Relaxed structures from a DFT study of C at the Σ9 (114)[1-10] symmetric tilt grain boundary in fcc Rh

They can include metastable forms and reference structures, such as a clean host or a free molecule. Learned potentials proposed many of the starting structures, and made any amorphous part.

A periodic cell (1 C and 216 Rh atoms), relaxed in r2SCAN with the first 32 atoms held:
217
Lattice="10.7498 0 0 5.3749 11.4019 0 0 0 24.5042" pbc="T T T"
Rh 3.359 2.843 0.064
Rh 6.047 2.843 0.064
Rh 8.734 2.843 0.064
Rh 11.422 2.843 0.064
Rh 6.047 10.683 0.658
Rh 8.734 10.683 0.658
Rh 11.422 10.683 0.658
Rh 14.109 10.683 0.658
Rh 3.359 6.33 1.08
Rh 6.047 6.33 1.08
Rh 8.734 6.33 1.08
Rh 11.422 6.33 1.08
Rh 2.016 1.375 1.727
Rh 4.703 1.375 1.727
Rh 7.39 1.375 1.727
Rh 10.078 1.375 1.727
Rh 3.359 7.076 22.777
Rh 6.047 7.076 22.777
Rh 8.734 7.076 22.777
Rh 11.422 7.076 22.777
Rh 2.016 0.629 23.424
Rh 4.703 0.629 23.424
Rh 7.39 0.629 23.424
Rh 10.078 0.629 23.424
Rh 4.703 4.982 23.847
Rh 7.39 4.982 23.847
Rh 10.078 4.982 23.847
Rh 12.766 4.982 23.847
Rh 4.703 8.544 24.44
Rh 7.39 8.544 24.44
Rh 10.078 8.544 24.44
Rh 12.766 8.544 24.44
Rh 2.015 4.127 2.207
Rh 4.703 4.124 2.223
Rh 7.39 4.12 2.225
Rh 10.077 4.125 2.222
Rh 6.046 8.627 2.236
Rh 8.733 8.627 2.236
Rh 11.421 8.626 2.237
Rh 14.107 8.626 2.237
Rh 6.046 11.066 3.193
Rh 8.735 11.066 3.193
Rh 11.423 11.066 3.197
Rh 14.107 11.066 3.197
Rh 4.706 6.628 3.366
Rh 7.391 6.625 3.368
Rh 10.075 6.628 3.366
Rh 12.765 6.627 3.372
Rh 3.361 2.266 3.838
Rh 6.047 2.264 3.847
Rh 8.734 2.264 3.846
Rh 11.421 2.266 3.838
Rh 4.704 9.169 4.436
Rh 7.39 9.166 4.437
Rh 10.076 9.169 4.436
Rh 12.765 9.174 4.439
Rh 3.371 4.723 4.631
Rh 6.053 4.725 4.636
Rh 8.728 4.725 4.637
Rh 11.408 4.723 4.631
Rh 2.016 0.367 5.316
Rh 4.705 0.376 5.325
Rh 7.39 0.381 5.331
Rh 10.076 0.375 5.324
Rh 6.052 7.23 5.622
Rh 8.73 7.23 5.622
Rh 11.409 7.246 5.622
Rh 14.122 7.246 5.622
Rh 2.016 2.83 6.098
Rh 4.708 2.855 6.117
Rh 7.391 2.853 6.127
Rh 10.074 2.854 6.118
Rh 6.047 9.871 6.62
Rh 8.734 9.872 6.62
Rh 11.418 9.886 6.624
Rh 14.112 9.886 6.624
Rh 12.766 5.365 6.807
Rh 4.737 5.331 6.9
Rh 7.391 5.326 6.922
Rh 10.044 5.331 6.9
Rh 0.682 0.948 7.582
Rh 3.35 0.948 7.582
Rh 6.044 0.981 7.603
Rh 8.738 0.981 7.603
Rh 4.704 7.938 7.806
Rh 7.391 7.939 7.812
Rh 10.078 7.939 7.806
Rh 12.766 7.969 7.804
Rh 3.442 3.342 8.43
Rh 11.34 3.342 8.43
Rh 6.065 3.444 8.423
Rh 8.717 3.443 8.423
C 12.766 4.677 8.67
Rh 7.39 10.472 8.881
Rh 10.076 10.484 8.88
Rh 12.765 10.495 8.878
Rh 15.454 10.484 8.879
Rh 6.052 6.04 9.062
Rh 8.728 6.04 9.063
Rh 3.417 6.077 9.099
Rh 11.364 6.077 9.1
Rh 7.391 1.581 10.035
Rh 6.047 8.478 10.014
Rh 8.736 8.478 10.014
Rh 11.43 8.495 10.019
Rh 14.102 8.496 10.019
Rh 2.017 1.511 10.11
Rh 4.71 1.565 10.063
Rh 10.072 1.565 10.062
Rh 4.742 4.337 10.584
Rh 7.391 4.338 10.553
Rh 10.04 4.336 10.584
Rh 12.766 4.374 10.657
Rh 6.043 10.768 11.179
Rh 8.738 10.768 11.179
Rh 11.423 10.79 11.174
Rh 14.108 10.791 11.173
Rh 6.05 6.435 11.619
Rh 8.73 6.435 11.618
Rh 3.373 6.455 11.658
Rh 11.408 6.455 11.658
Rh 3.372 2.845 12.206
Rh 6.056 2.839 12.211
Rh 8.725 2.839 12.211
Rh 11.409 2.845 12.206
Rh 4.71 8.582 12.318
Rh 7.39 8.576 12.319
Rh 10.07 8.582 12.319
Rh 12.765 8.585 12.319
Rh 2.015 0.713 12.922
Rh 4.703 0.705 12.929
Rh 7.39 0.704 12.93
Rh 10.078 0.705 12.929
Rh 4.709 5.062 13.35
Rh 7.391 5.067 13.346
Rh 10.072 5.062 13.349
Rh 12.766 5.093 13.379
Rh 6.047 10.023 14
Rh 8.733 10.023 13.999
Rh 11.421 10.02 14
Rh 14.109 10.019 14
Rh 2.016 2.776 14.504
Rh 4.703 2.769 14.508
Rh 7.391 2.771 14.507
Rh 10.079 2.769 14.507
Rh 6.049 7.278 14.482
Rh 8.734 7.278 14.481
Rh 11.421 7.28 14.486
Rh 14.112 7.28 14.487
Rh 2.016 0.34 15.462
Rh 4.703 0.334 15.467
Rh 7.391 0.335 15.466
Rh 10.079 0.334 15.467
Rh 3.362 4.776 15.643
Rh 6.048 4.777 15.638
Rh 8.734 4.777 15.638
Rh 11.42 4.776 15.642
Rh 4.705 9.13 16.11
Rh 7.392 9.133 16.11
Rh 10.079 9.13 16.109
Rh 12.766 9.132 16.112
Rh 3.36 2.234 16.708
Rh 6.047 2.232 16.709
Rh 8.735 2.232 16.709
Rh 11.422 2.234 16.708
Rh 4.703 6.673 16.913
Rh 7.39 6.675 16.91
Rh 10.076 6.673 16.913
Rh 12.765 6.674 16.913
Rh 6.047 11.02 17.592
Rh 8.733 11.02 17.592
Rh 11.421 11.02 17.593
Rh 14.109 11.02 17.593
Rh 2.016 4.175 17.888
Rh 4.705 4.175 17.888
Rh 7.391 4.176 17.887
Rh 10.077 4.175 17.888
Rh 6.047 8.549 18.387
Rh 8.734 8.549 18.387
Rh 11.421 8.548 18.387
Rh 14.109 8.548 18.388
Rh 2.015 1.521 18.888
Rh 4.702 1.52 18.888
Rh 7.39 1.519 18.889
Rh 10.078 1.52 18.888
Rh 3.36 6.077 19.184
Rh 6.048 6.077 19.183
Rh 8.734 6.077 19.183
Rh 11.422 6.077 19.184
Rh 7.391 10.423 19.863
Rh 10.079 10.423 19.863
Rh 12.766 10.423 19.863
Rh 15.454 10.423 19.863
Rh 3.359 3.462 20.067
Rh 6.047 3.462 20.068
Rh 8.733 3.462 20.068
Rh 11.421 3.462 20.067
Rh 4.702 7.966 20.666
Rh 7.389 7.966 20.665
Rh 10.077 7.966 20.666
Rh 12.764 7.966 20.665
Rh 0.671 0.918 21.136
Rh 3.359 0.918 21.136
Rh 6.046 0.918 21.136
Rh 8.734 0.918 21.136
Rh 4.703 5.359 21.311
Rh 7.39 5.359 21.311
Rh 10.078 5.359 21.311
Rh 12.765 5.359 21.311
Rh 2.015 2.922 22.268
Rh 4.703 2.922 22.268
Rh 7.39 2.922 22.268
Rh 10.078 2.922 22.268
Rh 6.046 9.822 22.286
Rh 8.733 9.822 22.286
Rh 11.421 9.821 22.285
Rh 14.108 9.821 22.286

A periodic cell (1 C and 216 Rh atoms), relaxed in r2SCAN with the first 32 atoms held:
217
Lattice="10.7498 0 0 5.3749 11.4019 0 0 0 24.5042" pbc="T T T"
Rh 3.359 2.843 0.064
Rh 6.047 2.843 0.064
Rh 8.734 2.843 0.064
Rh 11.422 2.843 0.064
Rh 6.047 10.683 0.658
Rh 8.734 10.683 0.658
Rh 11.422 10.683 0.658
Rh 14.109 10.683 0.658
Rh 3.359 6.33 1.08
Rh 6.047 6.33 1.08
Rh 8.734 6.33 1.08
Rh 11.422 6.33 1.08
Rh 2.016 1.375 1.727
Rh 4.703 1.375 1.727
Rh 7.39 1.375 1.727
Rh 10.078 1.375 1.727
Rh 3.359 7.076 22.777
Rh 6.047 7.076 22.777
Rh 8.734 7.076 22.777
Rh 11.422 7.076 22.777
Rh 2.016 0.629 23.424
Rh 4.703 0.629 23.424
Rh 7.39 0.629 23.424
Rh 10.078 0.629 23.424
Rh 4.703 4.982 23.847
Rh 7.39 4.982 23.847
Rh 10.078 4.982 23.847
Rh 12.766 4.982 23.847
Rh 4.703 8.544 24.44
Rh 7.39 8.544 24.44
Rh 10.078 8.544 24.44
Rh 12.766 8.544 24.44
Rh 2.015 4.124 2.223
Rh 4.702 4.124 2.221
Rh 7.39 4.124 2.22
Rh 10.077 4.125 2.223
Rh 6.046 8.625 2.236
Rh 8.733 8.624 2.235
Rh 11.42 8.623 2.235
Rh 14.108 8.624 2.235
Rh 6.047 11.063 3.192
Rh 8.736 11.061 3.19
Rh 11.422 11.059 3.187
Rh 14.108 11.061 3.189
Rh 4.703 6.624 3.37
Rh 7.39 6.624 3.37
Rh 10.077 6.624 3.37
Rh 12.766 6.624 3.37
Rh 3.359 2.27 3.836
Rh 6.046 2.27 3.838
Rh 8.735 2.27 3.836
Rh 11.421 2.272 3.836
Rh 4.702 9.168 4.434
Rh 7.39 9.168 4.434
Rh 10.078 9.166 4.434
Rh 12.765 9.166 4.434
Rh 3.359 4.729 4.646
Rh 6.046 4.73 4.647
Rh 8.733 4.729 4.647
Rh 11.421 4.731 4.643
Rh 2.016 0.382 5.313
Rh 4.705 0.379 5.311
Rh 7.389 0.379 5.31
Rh 10.078 0.383 5.313
Rh 6.047 7.23 5.621
Rh 8.732 7.229 5.621
Rh 11.421 7.229 5.621
Rh 14.111 7.229 5.621
Rh 2.017 2.859 6.114
Rh 4.706 2.855 6.106
Rh 7.387 2.855 6.106
Rh 10.076 2.858 6.114
Rh 6.047 9.876 6.609
Rh 8.734 9.877 6.61
Rh 11.422 9.88 6.612
Rh 14.109 9.877 6.61
Rh 4.705 5.329 6.922
Rh 7.388 5.329 6.922
Rh 10.073 5.33 6.918
Rh 12.769 5.33 6.917
Rh 0.673 0.978 7.568
Rh 3.364 0.978 7.571
Rh 6.047 0.983 7.577
Rh 8.731 0.978 7.571
Rh 4.705 7.938 7.805
Rh 7.389 7.938 7.804
Rh 10.076 7.94 7.802
Rh 12.768 7.94 7.802
Rh 3.376 3.438 8.382
Rh 6.047 3.448 8.399
Rh 8.718 3.439 8.382
Rh 11.422 3.449 8.377
Rh 7.39 10.48 8.856
Rh 10.075 10.494 8.859
Rh 12.767 10.494 8.859
Rh 15.452 10.48 8.855
Rh 11.422 6.054 9.033
Rh 3.359 6.044 9.059
Rh 6.046 6.047 9.06
Rh 8.734 6.044 9.059
Rh 2.031 1.565 9.906
Rh 10.065 1.565 9.905
Rh 4.706 1.593 9.983
Rh 7.39 1.593 9.983
Rh 6.048 8.496 10.008
Rh 8.735 8.498 10.002
Rh 11.422 8.515 9.984
Rh 14.11 8.498 10.002
Rh 2.037 4.321 10.523
Rh 4.7 4.327 10.536
Rh 7.394 4.326 10.536
Rh 10.058 4.321 10.523
Rh 6.047 10.819 11.148
Rh 8.736 10.803 11.149
Rh 11.422 10.813 11.146
Rh 14.108 10.803 11.149
Rh 6.046 6.434 11.604
Rh 3.397 6.455 11.592
Rh 8.696 6.454 11.592
Rh 11.421 6.514 11.581
Rh 11.421 2.564 12.006
C 11.422 4.51 12.114
Rh 3.38 2.79 12.173
Rh 6.046 2.825 12.176
Rh 8.713 2.79 12.173
Rh 4.707 8.59 12.31
Rh 7.385 8.589 12.31
Rh 10.068 8.587 12.303
Rh 12.773 8.587 12.303
Rh 4.709 0.681 12.934
Rh 7.383 0.681 12.934
Rh 2.044 0.643 12.97
Rh 10.048 0.642 12.97
Rh 4.7 5.076 13.341
Rh 7.394 5.077 13.341
Rh 10.04 5.174 13.41
Rh 12.802 5.175 13.411
Rh 6.046 9.991 14.022
Rh 8.744 9.994 14.023
Rh 11.421 10.006 14.007
Rh 14.099 9.993 14.023
Rh 2.003 2.774 14.46
Rh 4.699 2.772 14.483
Rh 7.395 2.772 14.483
Rh 10.091 2.774 14.46
Rh 6.048 7.269 14.488
Rh 8.715 7.312 14.525
Rh 14.131 7.312 14.526
Rh 11.423 7.325 14.558
Rh 2.015 0.332 15.478
Rh 4.703 0.332 15.469
Rh 7.391 0.332 15.468
Rh 10.078 0.332 15.478
Rh 3.368 4.766 15.645
Rh 6.047 4.767 15.635
Rh 8.727 4.766 15.645
Rh 11.422 4.755 15.661
Rh 4.706 9.142 16.135
Rh 7.39 9.142 16.135
Rh 10.079 9.135 16.134
Rh 12.766 9.136 16.133
Rh 3.359 2.238 16.693
Rh 6.047 2.234 16.693
Rh 8.735 2.238 16.693
Rh 11.422 2.24 16.692
Rh 4.705 6.671 16.916
Rh 7.387 6.671 16.915
Rh 10.073 6.67 16.919
Rh 12.768 6.67 16.919
Rh 6.046 11.024 17.604
Rh 8.734 11.025 17.602
Rh 11.421 11.023 17.599
Rh 14.108 11.025 17.602
Rh 2.02 4.17 17.891
Rh 4.708 4.168 17.893
Rh 7.386 4.168 17.894
Rh 10.074 4.17 17.891
Rh 6.046 8.546 18.398
Rh 8.734 8.549 18.399
Rh 11.421 8.548 18.401
Rh 14.108 8.548 18.399
Rh 2.013 1.53 18.883
Rh 4.7 1.53 18.878
Rh 7.393 1.53 18.878
Rh 10.079 1.53 18.883
Rh 3.361 6.076 19.186
Rh 6.047 6.075 19.186
Rh 8.733 6.076 19.186
Rh 11.422 6.074 19.186
Rh 7.391 10.426 19.869
Rh 10.079 10.426 19.868
Rh 12.765 10.426 19.868
Rh 15.453 10.425 19.869
Rh 3.36 3.464 20.072
Rh 6.046 3.461 20.074
Rh 8.733 3.464 20.072
Rh 11.421 3.464 20.07
Rh 4.702 7.966 20.67
Rh 7.389 7.966 20.67
Rh 10.077 7.967 20.671
Rh 12.764 7.967 20.671
Rh 0.671 0.923 21.135
Rh 3.359 0.923 21.133
Rh 6.046 0.922 21.131
Rh 8.733 0.923 21.133
Rh 4.703 5.359 21.314
Rh 7.389 5.359 21.314
Rh 10.077 5.36 21.312
Rh 12.765 5.36 21.312
Rh 2.015 2.923 22.269
Rh 4.702 2.922 22.27
Rh 7.389 2.922 22.27
Rh 10.077 2.923 22.269
Rh 6.046 9.824 22.287
Rh 8.733 9.824 22.286
Rh 11.42 9.825 22.288
Rh 14.108 9.824 22.287

A periodic cell (1 C and 215 Rh atoms), relaxed in r2SCAN with the first 32 atoms held:
216
Lattice="10.7498 0 0 5.3749 11.4019 0 0 0 24.5042" pbc="T T T"
Rh 3.359 2.843 0.064
Rh 6.047 2.843 0.064
Rh 8.734 2.843 0.064
Rh 11.422 2.843 0.064
Rh 6.047 10.683 0.658
Rh 8.734 10.683 0.658
Rh 11.422 10.683 0.658
Rh 14.109 10.683 0.658
Rh 3.359 6.33 1.08
Rh 6.047 6.33 1.08
Rh 8.734 6.33 1.08
Rh 11.422 6.33 1.08
Rh 2.016 1.375 1.727
Rh 4.703 1.375 1.727
Rh 7.39 1.375 1.727
Rh 10.078 1.375 1.727
Rh 3.359 7.076 22.777
Rh 6.047 7.076 22.777
Rh 8.734 7.076 22.777
Rh 11.422 7.076 22.777
Rh 2.016 0.629 23.424
Rh 4.703 0.629 23.424
Rh 7.39 0.629 23.424
Rh 10.078 0.629 23.424
Rh 4.703 4.982 23.847
Rh 7.39 4.982 23.847
Rh 10.078 4.982 23.847
Rh 12.766 4.982 23.847
Rh 4.703 8.544 24.44
Rh 7.39 8.544 24.44
Rh 10.078 8.544 24.44
Rh 12.766 8.544 24.44
Rh 2.014 4.12 2.226
Rh 4.702 4.118 2.232
Rh 7.39 4.117 2.233
Rh 10.077 4.12 2.226
Rh 6.046 8.621 2.24
Rh 8.734 8.621 2.241
Rh 11.42 8.622 2.242
Rh 14.107 8.621 2.241
Rh 6.047 11.057 3.197
Rh 8.737 11.056 3.198
Rh 11.422 11.058 3.2
Rh 14.106 11.056 3.198
Rh 4.704 6.618 3.376
Rh 7.39 6.618 3.376
Rh 10.079 6.617 3.376
Rh 12.765 6.617 3.376
Rh 3.36 2.258 3.846
Rh 6.047 2.257 3.849
Rh 8.734 2.258 3.845
Rh 11.422 2.262 3.84
Rh 4.702 9.158 4.444
Rh 7.391 9.158 4.444
Rh 10.078 9.158 4.449
Rh 12.765 9.159 4.449
Rh 3.358 4.719 4.649
Rh 8.734 4.718 4.649
Rh 6.046 4.718 4.651
Rh 11.421 4.718 4.654
Rh 2.018 0.36 5.326
Rh 4.705 0.363 5.333
Rh 7.389 0.362 5.333
Rh 10.076 0.36 5.326
Rh 6.047 7.215 5.636
Rh 8.734 7.214 5.63
Rh 11.421 7.219 5.631
Rh 14.109 7.214 5.631
Rh 2.025 2.834 6.126
Rh 4.706 2.839 6.124
Rh 7.387 2.839 6.124
Rh 10.069 2.834 6.127
Rh 6.047 9.838 6.634
Rh 8.735 9.856 6.636
Rh 11.421 9.867 6.64
Rh 14.108 9.856 6.636
Rh 4.702 5.309 6.93
Rh 7.391 5.309 6.93
Rh 10.074 5.317 6.931
Rh 12.769 5.317 6.931
Rh 0.672 0.928 7.564
Rh 3.36 0.958 7.594
Rh 6.047 0.962 7.609
Rh 8.735 0.957 7.593
Rh 4.695 7.905 7.827
Rh 7.4 7.905 7.828
Rh 10.079 7.921 7.821
Rh 12.765 7.921 7.821
Rh 11.422 3.443 8.342
Rh 3.393 3.421 8.399
Rh 6.047 3.419 8.421
Rh 8.701 3.42 8.4
Rh 7.389 10.451 8.889
Rh 10.076 10.475 8.896
Rh 12.767 10.474 8.896
Rh 15.454 10.451 8.889
Rh 3.345 6.013 9.072
Rh 6.047 6.015 9.063
Rh 8.749 6.013 9.073
Rh 11.421 6.037 9.072
Rh 4.708 1.572 10.046
Rh 7.387 1.572 10.047
Rh 6.048 8.452 10.024
Rh 8.739 8.46 10.028
Rh 11.422 8.474 10.023
Rh 14.106 8.46 10.027
Rh 2.071 1.465 10.063
Rh 10.023 1.466 10.063
C 11.422 2.816 10.245
Rh 4.683 4.31 10.534
Rh 7.411 4.31 10.534
Rh 10.088 4.275 10.639
Rh 12.757 4.275 10.638
Rh 6.047 10.714 11.227
Rh 8.736 10.73 11.22
Rh 14.107 10.729 11.22
Rh 11.421 10.759 11.193
Rh 3.365 6.413 11.609
Rh 6.046 6.399 11.594
Rh 8.727 6.413 11.609
Rh 11.421 6.416 11.594
Rh 3.405 2.866 12.245
Rh 6.046 2.874 12.207
Rh 8.687 2.865 12.245
Rh 4.705 8.539 12.341
Rh 7.387 8.538 12.341
Rh 10.078 8.542 12.337
Rh 12.763 8.543 12.337
Rh 4.702 0.726 12.909
Rh 7.389 0.726 12.909
Rh 1.978 0.802 12.871
Rh 10.114 0.801 12.87
Rh 4.702 5.091 13.355
Rh 7.392 5.092 13.355
Rh 10.085 5.107 13.352
Rh 12.758 5.107 13.353
Rh 11.421 10.037 13.978
Rh 6.046 10.059 13.957
Rh 8.725 10.058 13.972
Rh 14.117 10.058 13.972
Rh 1.986 2.809 14.453
Rh 4.701 2.793 14.508
Rh 7.393 2.794 14.508
Rh 10.108 2.809 14.452
Rh 6.047 7.288 14.491
Rh 8.73 7.312 14.512
Rh 11.422 7.289 14.489
Rh 14.114 7.312 14.512
Rh 2.01 0.372 15.424
Rh 4.7 0.355 15.449
Rh 7.393 0.354 15.449
Rh 10.084 0.372 15.424
Rh 3.353 4.794 15.632
Rh 6.047 4.792 15.639
Rh 8.741 4.794 15.632
Rh 11.422 4.788 15.625
Rh 4.706 9.154 16.087
Rh 7.388 9.155 16.087
Rh 10.075 9.151 16.089
Rh 12.769 9.151 16.089
Rh 6.047 2.248 16.701
Rh 3.353 2.251 16.691
Rh 8.741 2.251 16.691
Rh 11.421 2.259 16.686
Rh 4.703 6.693 16.91
Rh 7.389 6.693 16.91
Rh 10.077 6.692 16.91
Rh 12.764 6.692 16.91
Rh 6.046 11.039 17.565
Rh 8.727 11.037 17.571
Rh 11.421 11.035 17.575
Rh 14.115 11.037 17.571
Rh 2.016 4.189 17.885
Rh 4.702 4.19 17.883
Rh 7.392 4.19 17.883
Rh 10.078 4.189 17.884
Rh 6.046 8.566 18.375
Rh 8.734 8.565 18.376
Rh 11.421 8.564 18.377
Rh 14.109 8.565 18.376
Rh 2.011 1.533 18.876
Rh 4.693 1.536 18.868
Rh 7.399 1.536 18.868
Rh 10.081 1.533 18.876
Rh 3.36 6.092 19.18
Rh 6.047 6.091 19.182
Rh 8.734 6.092 19.18
Rh 11.422 6.09 19.181
Rh 7.389 10.434 19.847
Rh 10.077 10.436 19.847
Rh 12.767 10.436 19.847
Rh 15.455 10.434 19.848
Rh 3.358 3.471 20.063
Rh 6.046 3.467 20.062
Rh 8.735 3.471 20.063
Rh 11.421 3.47 20.063
Rh 4.702 7.976 20.662
Rh 7.389 7.976 20.662
Rh 10.076 7.977 20.66
Rh 12.765 7.977 20.661
Rh 0.671 0.924 21.132
Rh 3.359 0.926 21.128
Rh 6.046 0.926 21.123
Rh 8.733 0.926 21.128
Rh 4.703 5.365 21.308
Rh 7.39 5.365 21.308
Rh 10.077 5.366 21.308
Rh 12.764 5.366 21.308
Rh 2.015 2.926 22.266
Rh 4.702 2.925 22.264
Rh 7.39 2.926 22.264
Rh 10.077 2.926 22.266
Rh 6.046 9.826 22.282
Rh 8.732 9.826 22.277
Rh 11.42 9.829 22.274
Rh 14.109 9.827 22.277

A slab (1 C and 216 Rh atoms, net moment 4 μB), relaxed in r2SCAN with the first 32 atoms held:
217
Lattice="10.7498 0 0 5.3749 11.4019 0 0 0 37.09" pbc="T T F"
Rh 3.36 7.096 17.914
Rh 6.048 7.096 17.914
Rh 8.735 7.096 17.914
Rh 11.423 7.096 17.914
Rh 2.017 0.627 18.522
Rh 4.704 0.627 18.522
Rh 7.391 0.627 18.522
Rh 10.079 0.627 18.522
Rh 4.704 5.004 19.015
Rh 7.391 5.004 19.015
Rh 10.079 5.004 19.015
Rh 12.767 5.004 19.015
Rh 4.704 8.548 19.587
Rh 7.391 8.548 19.587
Rh 10.079 8.548 19.587
Rh 12.767 8.548 19.587
Rh 3.36 2.859 19.709
Rh 6.048 2.859 19.709
Rh 8.735 2.859 19.709
Rh 11.423 2.859 19.709
Rh 6.048 10.693 20.263
Rh 8.735 10.693 20.263
Rh 11.423 10.693 20.263
Rh 14.11 10.693 20.263
Rh 3.36 6.315 20.772
Rh 6.048 6.315 20.772
Rh 8.735 6.315 20.772
Rh 11.423 6.315 20.772
Rh 2.017 1.376 21.355
Rh 4.704 1.376 21.355
Rh 7.391 1.376 21.355
Rh 10.079 1.376 21.355
Rh 3.414 5.946 6.417
Rh 11.37 5.945 6.417
Rh 6.05 5.968 6.499
Rh 8.734 5.969 6.5
C 12.768 4.576 6.733
Rh 3.381 3.197 7.311
Rh 11.403 3.198 7.311
Rh 6.051 3.247 7.382
Rh 8.734 3.247 7.382
Rh 4.705 7.91 7.706
Rh 7.392 7.899 7.694
Rh 10.079 7.91 7.705
Rh 12.766 7.94 7.687
Rh 2.02 0.832 7.968
Rh 4.717 0.831 7.965
Rh 10.073 0.83 7.966
Rh 7.395 0.873 7.961
Rh 4.732 5.343 8.591
Rh 7.392 5.326 8.58
Rh 10.052 5.343 8.591
Rh 12.767 5.363 8.637
Rh 6.051 9.945 8.885
Rh 8.735 9.944 8.885
Rh 11.423 9.927 8.889
Rh 14.112 9.926 8.89
Rh 2.017 2.821 9.569
Rh 4.69 2.849 9.553
Rh 7.392 2.849 9.565
Rh 10.094 2.849 9.554
Rh 6.052 7.324 9.897
Rh 8.733 7.324 9.897
Rh 11.421 7.33 9.88
Rh 14.113 7.33 9.88
Rh 2.017 0.299 10.432
Rh 4.708 0.307 10.43
Rh 7.392 0.314 10.425
Rh 10.076 0.307 10.43
Rh 3.366 4.765 10.799
Rh 6.051 4.77 10.809
Rh 8.733 4.77 10.809
Rh 11.418 4.765 10.799
Rh 4.705 9.209 11.227
Rh 7.393 9.207 11.222
Rh 10.08 9.209 11.226
Rh 12.767 9.213 11.224
Rh 6.048 2.222 11.749
Rh 8.735 2.222 11.75
Rh 3.362 2.225 11.75
Rh 11.422 2.225 11.751
Rh 4.701 6.69 12.116
Rh 7.392 6.687 12.116
Rh 10.082 6.69 12.116
Rh 12.767 6.689 12.113
Rh 6.048 11.081 12.642
Rh 8.735 11.081 12.642
Rh 11.423 11.079 12.639
Rh 14.11 11.079 12.639
Rh 7.392 4.149 13.038
Rh 2.017 4.151 13.04
Rh 4.705 4.152 13.037
Rh 10.079 4.152 13.037
Rh 6.048 8.589 13.505
Rh 8.736 8.589 13.505
Rh 11.424 8.59 13.507
Rh 14.11 8.59 13.507
Rh 2.017 1.558 13.976
Rh 4.703 1.561 13.973
Rh 7.391 1.561 13.97
Rh 10.081 1.561 13.973
Rh 3.36 6.08 14.349
Rh 6.047 6.079 14.35
Rh 8.735 6.079 14.35
Rh 11.423 6.08 14.349
Rh 10.08 10.46 14.946
Rh 12.767 10.46 14.948
Rh 15.454 10.46 14.946
Rh 7.392 10.458 14.95
Rh 3.36 3.477 15.216
Rh 6.048 3.476 15.218
Rh 8.735 3.476 15.218
Rh 11.423 3.477 15.216
Rh 4.704 7.987 15.783
Rh 7.391 7.987 15.783
Rh 10.078 7.988 15.783
Rh 12.766 7.987 15.783
Rh 0.672 0.945 16.233
Rh 3.361 0.945 16.233
Rh 6.049 0.945 16.233
Rh 8.734 0.945 16.233
Rh 4.703 5.369 16.478
Rh 7.391 5.37 16.477
Rh 10.079 5.369 16.477
Rh 12.766 5.369 16.477
Rh 2.017 2.935 17.415
Rh 4.704 2.935 17.415
Rh 7.392 2.935 17.415
Rh 10.08 2.935 17.415
Rh 6.047 9.837 17.383
Rh 8.735 9.837 17.382
Rh 11.422 9.837 17.383
Rh 14.11 9.837 17.383
Rh 2.016 4.139 21.918
Rh 4.703 4.139 21.917
Rh 7.391 4.139 21.919
Rh 10.078 4.139 21.917
Rh 6.048 8.629 21.876
Rh 8.735 8.629 21.876
Rh 11.423 8.629 21.876
Rh 14.11 8.629 21.876
Rh 6.047 11.062 22.809
Rh 8.735 11.062 22.809
Rh 11.422 11.062 22.809
Rh 14.109 11.062 22.809
Rh 4.704 6.648 23.067
Rh 7.391 6.648 23.067
Rh 10.079 6.648 23.067
Rh 12.766 6.648 23.067
Rh 3.36 2.279 23.474
Rh 6.047 2.279 23.473
Rh 8.735 2.279 23.473
Rh 11.422 2.279 23.473
Rh 4.704 9.17 24.077
Rh 7.391 9.17 24.077
Rh 10.079 9.17 24.077
Rh 12.766 9.17 24.077
Rh 3.361 4.753 24.35
Rh 6.048 4.753 24.35
Rh 8.735 4.753 24.35
Rh 11.423 4.753 24.35
Rh 2.016 0.363 24.935
Rh 4.704 0.363 24.935
Rh 7.391 0.363 24.935
Rh 10.079 0.363 24.935
Rh 6.048 7.27 25.341
Rh 8.735 7.27 25.341
Rh 11.422 7.27 25.341
Rh 14.11 7.27 25.341
Rh 2.016 2.875 25.753
Rh 4.704 2.875 25.753
Rh 7.391 2.875 25.753
Rh 10.079 2.875 25.753
Rh 6.047 9.843 26.273
Rh 8.735 9.843 26.273
Rh 11.422 9.843 26.273
Rh 14.11 9.843 26.273
Rh 4.704 5.375 26.63
Rh 7.391 5.375 26.63
Rh 10.078 5.375 26.63
Rh 12.766 5.375 26.63
Rh 0.673 0.959 27.148
Rh 3.36 0.959 27.148
Rh 6.048 0.959 27.148
Rh 8.735 0.959 27.148
Rh 4.703 7.888 27.569
Rh 7.39 7.888 27.569
Rh 10.078 7.888 27.569
Rh 12.765 7.888 27.569
Rh 3.36 3.464 27.984
Rh 6.047 3.464 27.984
Rh 8.735 3.464 27.984
Rh 11.422 3.464 27.984
Rh 7.392 10.46 28.474
Rh 10.079 10.46 28.474
Rh 12.767 10.46 28.474
Rh 15.454 10.46 28.474
Rh 3.36 6.038 28.925
Rh 6.048 6.038 28.925
Rh 8.735 6.038 28.925
Rh 11.423 6.038 28.925
Rh 2.017 1.624 29.427
Rh 4.705 1.624 29.428
Rh 7.392 1.624 29.427
Rh 10.079 1.624 29.428
Rh 6.048 8.569 29.725
Rh 8.736 8.569 29.725
Rh 11.423 8.569 29.725
Rh 14.11 8.569 29.725
Rh 2.017 4.142 30.102
Rh 4.704 4.142 30.102
Rh 7.391 4.142 30.102
Rh 10.079 4.142 30.102
Rh 6.048 11.108 30.59
Rh 8.735 11.108 30.59
Rh 11.423 11.108 30.59
Rh 14.11 11.108 30.59
